Relaxed structures from a DFT study of Mo(C6H6)2 adsorbed on dried amorphous SiO2, with strained, exposed Si and 1.4 free OH per nm²

They can include metastable forms and reference structures, such as a clean host or a free molecule. Learned potentials proposed many of the starting structures, and made any amorphous part.

A slab (C12H20MoO58Si29), relaxed in r2SCAN+rVV10 with the first 34 atoms held:
120
Lattice="12.0481 0 0 -0.1842 12.0409 0 0 0 31" pbc="T T F"
H 6.495 8.504 5
H 1.397 2.37 5.221
H 5.891 4.253 5.189
H 11.44 11.547 5.236
O 0.269 11.591 5.618
O 0.771 2.226 5.933
O 8.161 3.645 6.092
H 10.633 4.226 6.212
Si 6.606 3.958 6.436
Si 6.571 8.685 6.449
Si 0.771 0.764 6.654
O 7.192 10.182 6.744
H 2.94 4.14 6.884
Si 9.444 3.98 7.027
O 5.941 2.668 7.147
O 7.549 7.546 7.092
O 5.076 8.57 7.086
O 2.237 0.405 7.21
O 6.488 5.182 7.481
O 9.145 0.083 7.704
O 11.695 0.874 7.784
O 9.067 5.368 7.81
O 3.884 10.753 7.875
O 9.703 2.679 7.951
Si 7.654 6.183 7.968
Si 7.948 10.878 8
Si 3.326 0.06 8.346
Si 10.2 1.178 8.301
Si 4.285 9.267 8.312
O 8.806 9.659 8.647
O 2.967 8.441 8.835
O 6.863 11.426 9.101
O 5.329 9.28 9.562
O 2.308 11.819 9.685
Si 2.97 4.28 8.363
O 3.05 5.875 8.537
Si 5.347 2.506 8.63
O 4.487 1.141 8.658
O 4.33 3.689 9.012
O 1.737 3.622 9.219
O 7.389 6.42 9.549
O 6.644 2.668 9.573
Si 2.865 7.041 9.609
O 10.425 1.053 9.879
Si 9.163 9.53 10.249
O 1.421 6.803 10.309
O 10.642 10.082 10.569
O 9.194 3.22 10.668
O 4.107 7.121 10.665
Si 7.118 11.63 10.685
Si 7.712 2.556 10.759
Si 1.36 3.289 10.776
O 9.028 8.007 10.778
O 8.067 0.986 10.903
O 11.813 3.08 10.926
Si 10.449 2.208 11.012
Si 7.748 7.037 10.999
Si 5.053 8.424 10.951
O 8.062 10.388 11.081
Si 2.043 0.282 11.161
O 2.115 1.919 11.251
O 6.46 7.888 11.527
O 0.33 11.892 11.473
O 1.773 4.6 11.69
O 5.836 11.825 11.668
Si 1.22 6.143 11.779
Si 11.354 10.692 11.903
O 4.302 9.366 12.022
O 7.035 3.109 12.094
O 8.08 5.924 12.127
O 2.834 11.635 12.269
O 10.305 1.482 12.424
O 11.748 6.099 12.358
O 0.304 9.509 12.437
O 1.962 7.256 12.738
Si 3.629 10.435 13.028
O 10.214 11.153 12.958
Si 6.296 0.065 13.286
Si 1.216 8.572 13.381
Si 9.462 0.485 13.514
H 0.295 1.014 13.502
O 7.715 11.733 13.451
Si 7.39 2.745 13.637
Si 8.251 5.745 13.741
O 6.167 1.605 13.893
Si 11.415 6.36 13.945
O 2.473 9.559 13.881
O 4.865 11.159 13.886
O 8.699 1.944 14.09
O 9.819 6.067 14.13
O 7.652 4.279 14.225
H 10.806 2.755 14.334
O 0.051 7.833 14.336
H 6.508 6.978 14.38
C 0.239 1.196 14.564
O 7.449 6.902 14.551
H 8.728 10.152 14.737
H -0.036 4.424 14.92
O 0.192 5.357 14.921
C 11.419 2.215 15.042
H 1.46 11.675 15.1
C 0.988 0.417 15.459
H 10.821 9.2 15.674
C 9.105 10.516 15.681
H 7.54 12.005 15.91
Mo 10.82 0.229 16.136
C 10.283 9.97 16.21
C 11.281 2.468 16.418
C 8.416 11.56 16.358
C 0.881 0.689 16.843
H 10.615 3.243 16.774
C 0.011 1.7 17.322
C 10.756 10.444 17.459
H 1.434 0.084 17.551
C 8.874 12.024 17.602
H 11.665 10.038 17.881
H 8.532 0.77 18.126
C 10.036 11.444 18.162
H 11.967 1.868 18.387
H 10.418 11.814 19.104

A slab (C12H20MoO58Si29), relaxed in r2SCAN+rVV10 with the first 34 atoms held:
120
Lattice="12.0481 0 0 -0.1842 12.0409 0 0 0 31" pbc="T T F"
H 6.495 8.504 5
H 1.397 2.37 5.221
H 5.891 4.253 5.189
H 11.44 11.547 5.236
O 0.269 11.591 5.618
O 0.771 2.226 5.933
O 8.161 3.645 6.092
H 10.633 4.226 6.212
Si 6.606 3.958 6.436
Si 6.571 8.685 6.449
Si 0.771 0.764 6.654
O 7.192 10.182 6.744
H 2.94 4.14 6.884
Si 9.444 3.98 7.027
O 5.941 2.668 7.147
O 7.549 7.546 7.092
O 5.076 8.57 7.086
O 2.237 0.405 7.21
O 6.488 5.182 7.481
O 9.145 0.083 7.704
O 11.695 0.874 7.784
O 9.067 5.368 7.81
O 3.884 10.753 7.875
O 9.703 2.679 7.951
Si 7.654 6.183 7.968
Si 7.948 10.878 8
Si 3.326 0.06 8.346
Si 10.2 1.178 8.301
Si 4.285 9.267 8.312
O 8.806 9.659 8.647
O 2.967 8.441 8.835
O 6.863 11.426 9.101
O 5.329 9.28 9.562
O 2.308 11.819 9.685
Si 2.978 4.295 8.355
O 3.061 5.887 8.527
Si 5.341 2.507 8.635
O 4.484 1.143 8.653
O 4.335 3.7 9.005
O 1.746 3.638 9.206
O 7.385 6.407 9.547
O 6.594 2.649 9.647
Si 2.86 7.043 9.61
O 10.469 1.078 9.869
O 1.407 6.797 10.291
Si 9.112 9.524 10.278
O 9.175 3.246 10.547
O 4.098 7.122 10.667
O 10.527 10.159 10.738
Si 7.075 11.624 10.68
Si 7.738 2.518 10.757
Si 1.375 3.317 10.764
O 9.013 7.992 10.783
O 8.119 0.94 10.85
Si 10.46 2.296 10.926
O 11.817 3.155 10.887
Si 7.735 7.005 11.008
Si 5.052 8.42 10.956
O 7.957 10.338 11.085
Si 2.032 0.284 11.165
O 2.098 1.926 11.226
O 6.458 7.874 11.524
O 0.319 11.898 11.505
O 5.799 11.926 11.644
O 1.796 4.62 11.681
Si 1.212 6.159 11.775
O 4.319 9.381 12.018
Si 11.34 10.749 12.024
O 8.048 5.877 12.125
O 7.218 2.964 12.194
O 2.837 11.624 12.246
O 10.216 1.586 12.337
O 11.759 6.092 12.382
O 0.217 9.537 12.578
O 1.955 7.297 12.699
Si 3.613 10.429 13.029
Si 9.343 0.52 13.239
O 10.263 11.323 13.155
Si 6.272 0.076 13.276
O 7.704 11.711 13.319
Si 1.204 8.567 13.433
H 3.306 2.001 13.635
Si 8.238 5.705 13.75
Si 7.544 2.65 13.755
H 0.969 2.914 13.751
O 2.476 9.551 13.874
O 4.869 11.163 13.863
O 6.262 1.572 13.991
Si 11.372 6.338 13.971
O 9.746 6.262 14.067
O 8.823 1.744 14.251
O 7.85 4.176 14.273
O 0.116 7.753 14.391
C 2.731 1.916 14.548
H 7.225 7.559 14.473
C 1.416 2.438 14.617
O 7.166 6.606 14.561
H 4.729 5.058 14.669
O 11.831 5.139 14.93
H 2.557 6.229 14.994
H 0.694 4.883 15.165
H 4.308 0.913 15.649
C 4.206 4.972 15.613
C 3.297 1.294 15.69
C 0.677 2.359 15.824
C 2.966 5.628 15.799
H 11.728 2.779 15.87
Mo 2.689 3.394 16.274
H 5.712 3.708 16.532
C 4.765 4.216 16.671
C 2.556 1.212 16.895
C 1.25 1.753 16.966
C 2.28 5.524 17.037
H 1.33 6.029 17.172
H 3.004 0.758 17.771
H 0.69 1.702 17.892
C 4.083 4.114 17.909
C 2.838 4.765 18.092
H 4.505 3.519 18.71
H 2.314 4.676 19.035

A slab (C12H20MoO58Si29), relaxed in r2SCAN+rVV10 with the first 34 atoms held:
120
Lattice="12.0481 0 0 -0.1842 12.0409 0 0 0 31" pbc="T T F"
H 6.495 8.504 5
H 1.397 2.37 5.221
H 5.891 4.253 5.189
H 11.44 11.547 5.236
O 0.269 11.591 5.618
O 0.771 2.226 5.933
O 8.161 3.645 6.092
H 10.633 4.226 6.212
Si 6.606 3.958 6.436
Si 6.571 8.685 6.449
Si 0.771 0.764 6.654
O 7.192 10.182 6.744
H 2.94 4.14 6.884
Si 9.444 3.98 7.027
O 5.941 2.668 7.147
O 7.549 7.546 7.092
O 5.076 8.57 7.086
O 2.237 0.405 7.21
O 6.488 5.182 7.481
O 9.145 0.083 7.704
O 11.695 0.874 7.784
O 9.067 5.368 7.81
O 3.884 10.753 7.875
O 9.703 2.679 7.951
Si 7.654 6.183 7.968
Si 7.948 10.878 8
Si 3.326 0.06 8.346
Si 10.2 1.178 8.301
Si 4.285 9.267 8.312
O 8.806 9.659 8.647
O 2.967 8.441 8.835
O 6.863 11.426 9.101
O 5.329 9.28 9.562
O 2.308 11.819 9.685
Si 2.973 4.298 8.355
O 3.065 5.89 8.53
Si 5.339 2.508 8.634
O 4.487 1.141 8.651
O 4.327 3.696 9.005
O 1.734 3.652 9.204
O 6.591 2.659 9.646
O 7.403 6.403 9.556
Si 2.861 7.045 9.614
O 10.466 1.079 9.868
O 1.41 6.799 10.298
Si 9.121 9.535 10.274
O 9.175 3.25 10.539
O 4.099 7.128 10.673
O 10.539 10.177 10.706
Si 7.073 11.626 10.68
Si 7.737 2.526 10.754
Si 1.377 3.324 10.765
O 9.025 8.005 10.785
O 8.109 0.946 10.851
Si 10.46 2.298 10.922
O 11.819 3.153 10.898
Si 7.754 7.011 11.014
Si 5.058 8.422 10.959
O 7.966 10.347 11.085
Si 2.035 0.303 11.161
O 2.119 1.942 11.211
O 6.465 7.869 11.525
O 0.312 11.943 11.491
O 5.797 11.921 11.647
O 1.802 4.626 11.683
Si 1.219 6.164 11.786
O 4.334 9.39 12.024
Si 11.348 10.774 11.991
O 7.224 2.981 12.191
O 8.101 5.91 12.154
O 2.837 11.633 12.236
O 10.192 1.591 12.328
O 11.764 6.081 12.394
O 0.257 9.577 12.516
O 1.945 7.312 12.707
Si 3.612 10.442 13.022
O 10.247 11.313 13.116
Si 9.337 0.513 13.231
Si 6.263 0.081 13.279
O 7.694 11.71 13.329
Si 1.199 8.601 13.409
Si 7.539 2.651 13.75
H 1.607 3.229 13.818
Si 8.285 5.686 13.773
O 2.478 9.565 13.869
O 4.853 11.181 13.872
O 6.254 1.581 13.984
Si 11.434 6.364 13.988
O 9.83 6.107 14.141
O 8.817 1.74 14.248
O 7.856 4.168 14.283
O 0.056 7.846 14.345
C 1.363 2.348 14.399
H 11.262 2.74 14.447
H 7.268 7.57 14.42
H 3.425 1.678 14.538
O 7.265 6.629 14.603
C 2.397 1.472 14.813
C 0.019 2.095 14.781
O 0.217 5.402 14.977
H 0.022 4.485 15.211
C 2.084 0.332 15.596
C 11.758 0.96 15.577
H 10.737 0.785 15.9
H 2.692 11.711 15.927
C 0.743 0.073 15.974
H 0.326 11.252 16.589
Mo 1.288 2.166 16.669
H 2.101 5.12 16.831
H 3.93 3.518 17.433
C 1.885 4.241 17.426
H 11.818 4.693 17.598
C 2.916 3.333 17.765
C 0.556 3.99 17.849
C 2.617 2.172 18.518
C 0.255 2.828 18.599
H 3.403 1.467 18.761
C 1.286 1.916 18.933
H 11.284 2.632 18.911
H 1.057 1.022 19.499

A slab (C12H20MoO58Si29), relaxed in r2SCAN+rVV10 with the first 34 atoms held:
120
Lattice="12.0481 0 0 -0.1842 12.0409 0 0 0 31" pbc="T T F"
H 6.495 8.504 5
H 1.397 2.37 5.221
H 5.891 4.253 5.189
H 11.44 11.547 5.236
O 0.269 11.591 5.618
O 0.771 2.226 5.933
O 8.161 3.645 6.092
H 10.633 4.226 6.212
Si 6.606 3.958 6.436
Si 6.571 8.685 6.449
Si 0.771 0.764 6.654
O 7.192 10.182 6.744
H 2.94 4.14 6.884
Si 9.444 3.98 7.027
O 5.941 2.668 7.147
O 7.549 7.546 7.092
O 5.076 8.57 7.086
O 2.237 0.405 7.21
O 6.488 5.182 7.481
O 9.145 0.083 7.704
O 11.695 0.874 7.784
O 9.067 5.368 7.81
O 3.884 10.753 7.875
O 9.703 2.679 7.951
Si 7.654 6.183 7.968
Si 7.948 10.878 8
Si 3.326 0.06 8.346
Si 10.2 1.178 8.301
Si 4.285 9.267 8.312
O 8.806 9.659 8.647
O 2.967 8.441 8.835
O 6.863 11.426 9.101
O 5.329 9.28 9.562
O 2.308 11.819 9.685
Si 2.921 4.262 8.369
O 3.015 5.858 8.549
Si 5.331 2.52 8.625
O 4.496 1.137 8.659
O 4.282 3.672 9.013
O 1.683 3.582 9.217
O 7.386 6.435 9.541
O 6.63 2.768 9.551
Si 2.872 7.039 9.613
O 10.398 1.019 9.878
O 1.452 6.785 10.349
Si 9.174 9.578 10.27
O 10.656 10.07 10.644
Si 7.694 2.631 10.736
O 9.211 3.22 10.688
O 4.123 7.126 10.657
Si 7.094 11.675 10.682
Si 1.332 3.215 10.78
O 9.017 8.051 10.775
O 7.989 1.058 10.859
Si 5.065 8.429 10.949
Si 10.399 2.131 11.044
O 11.799 2.957 11.021
Si 7.754 7.068 10.978
O 8.087 10.473 11.104
Si 2.046 0.24 11.165
O 2.124 1.873 11.256
O 6.47 7.906 11.527
O 0.364 11.801 11.495
O 5.783 11.886 11.64
O 1.786 4.515 11.679
Si 1.271 6.06 11.785
Si 11.568 10.468 11.945
O 7.018 3.243 12.047
O 4.354 9.377 12.04
O 8.099 5.955 12.091
O 0.639 9.258 12.104
O 11.789 6.041 12.337
O 2.845 11.613 12.271
O 10.118 1.33 12.416
O 2.09 7.054 12.811
Si 3.644 10.431 13.033
Si 6.168 0.226 13.25
Si 1.353 8.447 13.303
O 10.76 10.654 13.294
O 7.587 11.986 13.455
Si 7.231 2.964 13.622
Si 9.215 0.801 13.702
Si 8.224 5.872 13.711
O 6.029 1.789 13.823
H 1.226 0.753 13.889
Si 11.416 6.335 13.903
O 2.538 9.483 13.874
O 4.826 11.249 13.885
O 9.813 6.104 14.084
O 8.576 2.261 14.174
O 7.439 4.496 14.207
O 0.13 7.795 14.243
H 11.457 2.386 14.287
H 6.577 7.259 14.283
H 8.21 10.122 14.437
O 7.511 7.125 14.455
H 10.045 8.505 14.743
C 0.651 0.707 14.805
O 0.003 5.23 14.92
C 11.65 1.599 15.002
H 0.931 5.342 15.139
Mo 10.528 11.519 15.205
C 8.829 10.163 15.319
H 1.41 10.92 15.498
C 9.755 9.12 15.574
C 0.653 11.666 15.697
C 10.831 1.494 16.186
H 10.025 2.198 16.332
H 7.874 11.847 16.323
C 8.621 11.068 16.431
C 10.269 8.883 16.832
H 11.008 8.099 16.957
C -0.034 11.695 16.97
C 11.243 0.625 17.223
H 0.178 10.944 17.72
C 8.885 10.593 17.766
C 9.721 9.54 17.974
H 10.709 0.612 18.164
H 8.425 11.108 18.604
H 9.969 9.2 18.972
